Relaxed structures from a DFT study of cyclo[CCCHCHCH] adsorbed on Si-terminated TaSi2(10-12)

They can include metastable forms and reference structures, such as a clean host or a free molecule. Learned potentials proposed many of the starting structures, and made any amorphous part.

A slab (C5H3Si60Ta27), relaxed in rev-vdW-DF2 with the first 45 atoms held:
95
Lattice="14.3049 0 0 -4.6427 10.6756 0 0 0 25" pbc="T T F"
Si 10.787 1.638 6
Si 6.519 2.264 6.038
Si -0.298 5.197 6
Si 9.74 5.822 6.038
Si 2.923 8.755 6
Si -1.344 9.381 6.038
Si 13.721 0.529 6.488
Si 2.636 4.087 6.488
Si 5.857 7.646 6.488
Ta 8.317 0.564 6.88
Si 4.068 1.101 6.86
Ta 11.538 4.123 6.88
Si 7.289 4.66 6.86
Ta 0.454 7.681 6.88
Si 10.509 8.218 6.86
Ta 0.257 3.004 7.31
Ta 3.478 6.563 7.31
Ta 6.698 10.121 7.31
Ta 1.67 0.107 7.74
Ta 4.891 3.665 7.74
Ta 8.112 7.224 7.74
Si 9.069 3.049 7.759
Si -2.015 6.607 7.759
Si 1.205 10.166 7.759
Si 12.182 1.921 8.132
Si 1.098 5.48 8.132
Si 4.319 9.038 8.132
Si 6.761 2.045 8.581
Si 2.493 2.671 8.62
Si 9.981 5.604 8.581
Si 5.714 6.229 8.62
Si -1.103 9.162 8.581
Si 8.935 9.788 8.62
Si 9.695 0.936 9.069
Si -1.389 4.494 9.069
Si 1.831 8.053 9.069
Si 0.042 1.508 9.442
Si 3.263 5.067 9.442
Si 6.483 8.625 9.442
Ta 4.291 0.971 9.461
Ta 7.512 4.53 9.461
Ta 10.733 8.088 9.461
Ta 10.536 3.411 9.891
Ta -0.548 6.97 9.891
Ta 2.672 10.528 9.891
Ta 11.958 0.521 10.349
Si 5.04 3.433 10.322
Ta 0.852 4.071 10.316
Si 8.256 6.986 10.318
Ta 4.083 7.625 10.303
Si -2.819 10.587 10.317
Si 8.129 2.331 10.678
Si 11.382 5.889 10.711
Si 0.314 9.45 10.689
Si 9.225 9.576 11.11
Si 5.942 5.997 11.213
Si 1.7 6.634 11.167
Si 4.953 10.2 11.202
Si 2.703 2.459 11.254
Si 12.771 3.15 11.267
Si -2.161 8.492 11.589
Si 5.622 1.369 11.716
Si 8.904 4.925 11.809
Ta 0.258 1.398 12.033
Si 10.249 1.853 12.016
Ta 3.51 4.954 12.024
Ta 6.725 8.477 12.014
Si -0.676 5.502 12.207
Si 2.535 8.995 12.182
Ta 3.311 0.237 12.392
Ta 6.551 3.788 12.414
Ta 9.74 7.405 12.388
Ta 7.871 0.835 12.776
Ta 0.047 8.032 12.832
Si 1.165 3.767 12.958
Si 4.421 7.273 12.956
Ta 11.217 4.634 13.057
Si 8.259 10.193 13.248
Si 12.228 1.853 13.306
Si 4.123 2.659 13.269
Si 7.263 6.221 13.272
Si -3.613 9.755 13.296
Si 1.643 6.16 13.561
Si -2.264 7.139 13.57
Si 4.737 9.587 13.574
Si 0.987 10.395 13.586
Si 8.751 3.042 13.664
C 11.589 2.997 14.657
C 10.194 3.491 14.764
C 12.433 4.054 15.119
H -0.785 4.014 15.16
C 10.272 4.822 15.29
C 11.635 5.163 15.505
H 9.418 5.467 15.491
H -2.302 6.073 15.977

A slab (C5H3Si60Ta27), relaxed in rev-vdW-DF2 with the first 45 atoms held:
95
Lattice="14.3049 0 0 -4.6427 10.6756 0 0 0 25" pbc="T T F"
Si 10.787 1.638 6
Si 6.519 2.264 6.038
Si -0.298 5.197 6
Si 9.74 5.822 6.038
Si 2.923 8.755 6
Si -1.344 9.381 6.038
Si 13.721 0.529 6.488
Si 2.636 4.087 6.488
Si 5.857 7.646 6.488
Ta 8.317 0.564 6.88
Si 4.068 1.101 6.86
Ta 11.538 4.123 6.88
Si 7.289 4.66 6.86
Ta 0.454 7.681 6.88
Si 10.509 8.218 6.86
Ta 0.257 3.004 7.31
Ta 3.478 6.563 7.31
Ta 6.698 10.121 7.31
Ta 1.67 0.107 7.74
Ta 4.891 3.665 7.74
Ta 8.112 7.224 7.74
Si 9.069 3.049 7.759
Si -2.015 6.607 7.759
Si 1.205 10.166 7.759
Si 12.182 1.921 8.132
Si 1.098 5.48 8.132
Si 4.319 9.038 8.132
Si 6.761 2.045 8.581
Si 2.493 2.671 8.62
Si 9.981 5.604 8.581
Si 5.714 6.229 8.62
Si -1.103 9.162 8.581
Si 8.935 9.788 8.62
Si 9.695 0.936 9.069
Si -1.389 4.494 9.069
Si 1.831 8.053 9.069
Si 0.042 1.508 9.442
Si 3.263 5.067 9.442
Si 6.483 8.625 9.442
Ta 4.291 0.971 9.461
Ta 7.512 4.53 9.461
Ta 10.733 8.088 9.461
Ta 10.536 3.411 9.891
Ta -0.548 6.97 9.891
Ta 2.672 10.528 9.891
Ta 11.953 0.512 10.32
Si 5.048 3.435 10.328
Ta 0.859 4.069 10.306
Si 8.262 6.988 10.312
Ta 4.084 7.621 10.3
Si -2.825 10.565 10.315
Si 8.165 2.316 10.693
Si 11.387 5.914 10.667
Si 0.311 9.445 10.697
Si 12.777 3.122 11.215
Si 5.927 5.991 11.246
Si 1.694 6.632 11.169
Si 9.169 9.553 11.206
Si 4.923 10.197 11.189
Si 2.692 2.454 11.268
Si 5.641 1.355 11.718
Si 8.864 4.905 11.736
Si -2.211 8.485 11.693
Ta 3.505 4.956 12.024
Ta 6.716 8.493 12.018
Ta 0.256 1.405 12.05
Si 10.368 1.91 12.123
Si -0.707 5.487 12.174
Si 2.532 9.018 12.195
Ta 3.312 0.229 12.39
Ta 6.559 3.779 12.427
Ta 9.764 7.344 12.378
Ta 7.899 0.866 12.819
Ta 11.127 4.521 12.829
Ta 0.043 8.018 12.833
Si 4.351 7.327 12.947
Si 12.303 0.053 12.97
Si 1.117 3.814 12.952
Si 4.155 2.664 13.247
Si -3.733 9.775 13.239
Si 7.332 6.223 13.25
Si 12.436 2.306 13.537
Si 1.675 6.187 13.57
Si -2.228 6.938 13.608
Si 4.805 9.655 13.579
Si 0.988 10.407 13.605
Si 8.848 3.124 13.685
C 11.658 3.418 14.821
C 10.212 3.753 14.838
C 12.257 4.171 15.883
C 10.044 4.684 15.911
H -0.981 4.176 16.105
H 9.097 5.162 16.16
C 11.267 4.885 16.569
H 11.433 5.551 17.413

A slab (C5H3Si60Ta27), relaxed in rev-vdW-DF2 with the first 45 atoms held:
95
Lattice="14.3049 0 0 -4.6427 10.6756 0 0 0 25" pbc="T T F"
Si 10.787 1.638 6
Si 6.519 2.264 6.038
Si -0.298 5.197 6
Si 9.74 5.822 6.038
Si 2.923 8.755 6
Si -1.344 9.381 6.038
Si 13.721 0.529 6.488
Si 2.636 4.087 6.488
Si 5.857 7.646 6.488
Ta 8.317 0.564 6.88
Si 4.068 1.101 6.86
Ta 11.538 4.123 6.88
Si 7.289 4.66 6.86
Ta 0.454 7.681 6.88
Si 10.509 8.218 6.86
Ta 0.257 3.004 7.31
Ta 3.478 6.563 7.31
Ta 6.698 10.121 7.31
Ta 1.67 0.107 7.74
Ta 4.891 3.665 7.74
Ta 8.112 7.224 7.74
Si 9.069 3.049 7.759
Si -2.015 6.607 7.759
Si 1.205 10.166 7.759
Si 12.182 1.921 8.132
Si 1.098 5.48 8.132
Si 4.319 9.038 8.132
Si 6.761 2.045 8.581
Si 2.493 2.671 8.62
Si 9.981 5.604 8.581
Si 5.714 6.229 8.62
Si -1.103 9.162 8.581
Si 8.935 9.788 8.62
Si 9.695 0.936 9.069
Si -1.389 4.494 9.069
Si 1.831 8.053 9.069
Si 0.042 1.508 9.442
Si 3.263 5.067 9.442
Si 6.483 8.625 9.442
Ta 4.291 0.971 9.461
Ta 7.512 4.53 9.461
Ta 10.733 8.088 9.461
Ta 10.536 3.411 9.891
Ta -0.548 6.97 9.891
Ta 2.672 10.528 9.891
Ta 11.949 0.51 10.296
Si 5.044 3.448 10.331
Ta 0.858 4.074 10.306
Si 8.288 7.004 10.312
Ta 4.088 7.617 10.345
Si -2.819 10.562 10.307
Si 8.183 2.329 10.696
Si 11.391 5.884 10.697
Si 0.315 9.446 10.694
Si 2.714 2.468 11.24
Si 12.779 3.079 11.169
Si 5.973 6.011 11.178
Si 1.703 6.658 11.171
Si 9.16 9.574 11.246
Si 4.895 10.206 11.185
Si 5.652 1.365 11.705
Si -2.228 8.486 11.716
Si 8.828 4.919 11.769
Ta 0.284 1.405 12.027
Ta 6.735 8.566 11.99
Ta 3.535 4.977 12.075
Si 10.403 1.93 12.178
Si -0.693 5.485 12.176
Si 2.525 9.019 12.254
Ta 3.317 0.232 12.372
Ta 6.49 3.802 12.447
Ta 9.767 7.342 12.409
Ta 7.913 0.918 12.842
Ta 11.123 4.471 12.838
Ta 0.032 8.034 12.829
Si 12.197 0.289 12.932
Si 1.172 3.763 12.957
Si 4.477 7.508 12.994
Si 7.397 6.365 13.222
Si 4.11 2.609 13.272
Si -3.737 9.782 13.253
Si 1.51 6.106 13.531
Si 12.765 2.656 13.569
Si 8.896 3.264 13.607
Si -2.22 6.863 13.604
Si 5.044 9.896 13.607
Si 0.998 10.437 13.617
C 4.729 5.927 14.049
C 6.118 5.383 14.2
C 4.053 5.544 15.249
C 6.148 4.674 15.432
H 3.034 5.828 15.518
H 7.022 4.168 15.84
C 4.89 4.76 16.049
H 4.613 4.303 16.998

A slab (C5H3Si60Ta27), relaxed in rev-vdW-DF2 with the first 45 atoms held:
95
Lattice="14.3049 0 0 -4.6427 10.6756 0 0 0 25" pbc="T T F"
Si 10.787 1.638 6
Si 6.519 2.264 6.038
Si -0.298 5.197 6
Si 9.74 5.822 6.038
Si 2.923 8.755 6
Si -1.344 9.381 6.038
Si 13.721 0.529 6.488
Si 2.636 4.087 6.488
Si 5.857 7.646 6.488
Ta 8.317 0.564 6.88
Si 4.068 1.101 6.86
Ta 11.538 4.123 6.88
Si 7.289 4.66 6.86
Ta 0.454 7.681 6.88
Si 10.509 8.218 6.86
Ta 0.257 3.004 7.31
Ta 3.478 6.563 7.31
Ta 6.698 10.121 7.31
Ta 1.67 0.107 7.74
Ta 4.891 3.665 7.74
Ta 8.112 7.224 7.74
Si 9.069 3.049 7.759
Si -2.015 6.607 7.759
Si 1.205 10.166 7.759
Si 12.182 1.921 8.132
Si 1.098 5.48 8.132
Si 4.319 9.038 8.132
Si 6.761 2.045 8.581
Si 2.493 2.671 8.62
Si 9.981 5.604 8.581
Si 5.714 6.229 8.62
Si -1.103 9.162 8.581
Si 8.935 9.788 8.62
Si 9.695 0.936 9.069
Si -1.389 4.494 9.069
Si 1.831 8.053 9.069
Si 0.042 1.508 9.442
Si 3.263 5.067 9.442
Si 6.483 8.625 9.442
Ta 4.291 0.971 9.461
Ta 7.512 4.53 9.461
Ta 10.733 8.088 9.461
Ta 10.536 3.411 9.891
Ta -0.548 6.97 9.891
Ta 2.672 10.528 9.891
Ta 11.945 0.52 10.3
Si 5.04 3.463 10.315
Ta 0.876 4.081 10.325
Si 8.266 7.002 10.307
Ta 4.086 7.628 10.317
Si -2.822 10.558 10.307
Si 8.193 2.321 10.683
Si 11.396 5.884 10.694
Si 0.314 9.438 10.668
Si 12.768 3.091 11.171
Si 1.672 6.613 11.21
Si 4.918 10.197 11.163
Si 2.695 2.468 11.324
Si 5.914 5.995 11.258
Si 9.121 9.562 11.257
Si 5.704 1.303 11.629
Si 8.878 4.928 11.706
Si -2.236 8.474 11.716
Ta 0.262 1.388 12.007
Ta 3.488 4.972 12.045
Ta 6.704 8.507 12.045
Si 10.393 1.935 12.201
Si 2.517 9.104 12.175
Si -0.709 5.523 12.253
Ta 3.326 0.21 12.365
Ta 6.584 3.752 12.352
Ta 9.754 7.343 12.39
Ta 7.907 0.936 12.841
Ta 11.125 4.487 12.838
Ta 0.047 8.087 12.804
Si 12.199 0.298 12.935
Si 0.846 3.788 12.976
Si 4.322 7.482 12.956
Si 4.287 2.638 13.249
Si -3.716 9.786 13.229
Si 7.354 6.188 13.25
Si 12.793 2.673 13.591
Si 8.873 3.335 13.62
Si -2.218 6.905 13.646
Si 4.976 9.884 13.583
Si 0.977 10.479 13.634
Si 2.08 6.816 13.719
C 2.169 4.442 14.135
C 3.484 3.91 14.341
C 1.964 5.492 15.194
C 4.075 4.59 15.473
H 0.98 5.634 15.654
H 5.09 4.412 15.828
C 3.172 5.471 16.006
H 3.329 6.108 16.877

A slab (C5H3Si60Ta27), relaxed in rev-vdW-DF2 with the first 45 atoms held:
95
Lattice="14.3049 0 0 -4.6427 10.6756 0 0 0 25" pbc="T T F"
Si 10.787 1.638 6
Si 6.519 2.264 6.038
Si -0.298 5.197 6
Si 9.74 5.822 6.038
Si 2.923 8.755 6
Si -1.344 9.381 6.038
Si 13.721 0.529 6.488
Si 2.636 4.087 6.488
Si 5.857 7.646 6.488
Ta 8.317 0.564 6.88
Si 4.068 1.101 6.86
Ta 11.538 4.123 6.88
Si 7.289 4.66 6.86
Ta 0.454 7.681 6.88
Si 10.509 8.218 6.86
Ta 0.257 3.004 7.31
Ta 3.478 6.563 7.31
Ta 6.698 10.121 7.31
Ta 1.67 0.107 7.74
Ta 4.891 3.665 7.74
Ta 8.112 7.224 7.74
Si 9.069 3.049 7.759
Si -2.015 6.607 7.759
Si 1.205 10.166 7.759
Si 12.182 1.921 8.132
Si 1.098 5.48 8.132
Si 4.319 9.038 8.132
Si 6.761 2.045 8.581
Si 2.493 2.671 8.62
Si 9.981 5.604 8.581
Si 5.714 6.229 8.62
Si -1.103 9.162 8.581
Si 8.935 9.788 8.62
Si 9.695 0.936 9.069
Si -1.389 4.494 9.069
Si 1.831 8.053 9.069
Si 0.042 1.508 9.442
Si 3.263 5.067 9.442
Si 6.483 8.625 9.442
Ta 4.291 0.971 9.461
Ta 7.512 4.53 9.461
Ta 10.733 8.088 9.461
Ta 10.536 3.411 9.891
Ta -0.548 6.97 9.891
Ta 2.672 10.528 9.891
Ta 11.95 0.509 10.295
Si 5.048 3.441 10.33
Ta 0.85 4.075 10.293
Si 8.272 6.996 10.31
Ta 4.087 7.62 10.296
Si -2.822 10.559 10.306
Si 8.183 2.321 10.686
Si 11.4 5.879 10.703
Si 0.323 9.431 10.706
Si 4.918 10.176 11.136
Si 2.687 2.466 11.22
Si 12.767 3.075 11.174
Si 1.687 6.623 11.175
Si 5.912 5.998 11.255
Si 9.149 9.581 11.264
Si 5.663 1.343 11.65
Si 8.884 4.912 11.719
Si -2.208 8.48 11.723
Ta 0.295 1.414 12.019
Ta 3.508 4.951 12.028
Ta 6.732 8.523 12.01
Si 10.39 1.909 12.211
Si -0.692 5.483 12.221
Si 2.502 9.063 12.239
Ta 3.307 0.258 12.374
Ta 6.554 3.766 12.43
Ta 9.771 7.35 12.387
Ta 7.944 0.913 12.796
Ta 0.056 8.02 12.845
Si 12.201 0.293 12.929
Si 1.101 3.821 12.939
Ta 11.134 4.481 12.86
Si 4.311 7.352 12.942
Si 7.42 6.279 13.179
Si -3.687 9.795 13.239
Si 4.209 2.713 13.329
Si 4.923 9.713 13.511
Si 12.806 2.68 13.581
Si 1.675 6.183 13.583
Si -2.212 6.88 13.636
Si 8.878 3.28 13.722
Si 0.901 10.45 13.671
C 5.725 2.536 14.438
C 6.372 1.202 14.611
C 6.558 3.505 15.044
C 7.602 1.424 15.277
H 6.271 4.524 15.293
C 7.799 2.865 15.514
H 8.247 0.664 15.712
H 8.344 3.232 16.388
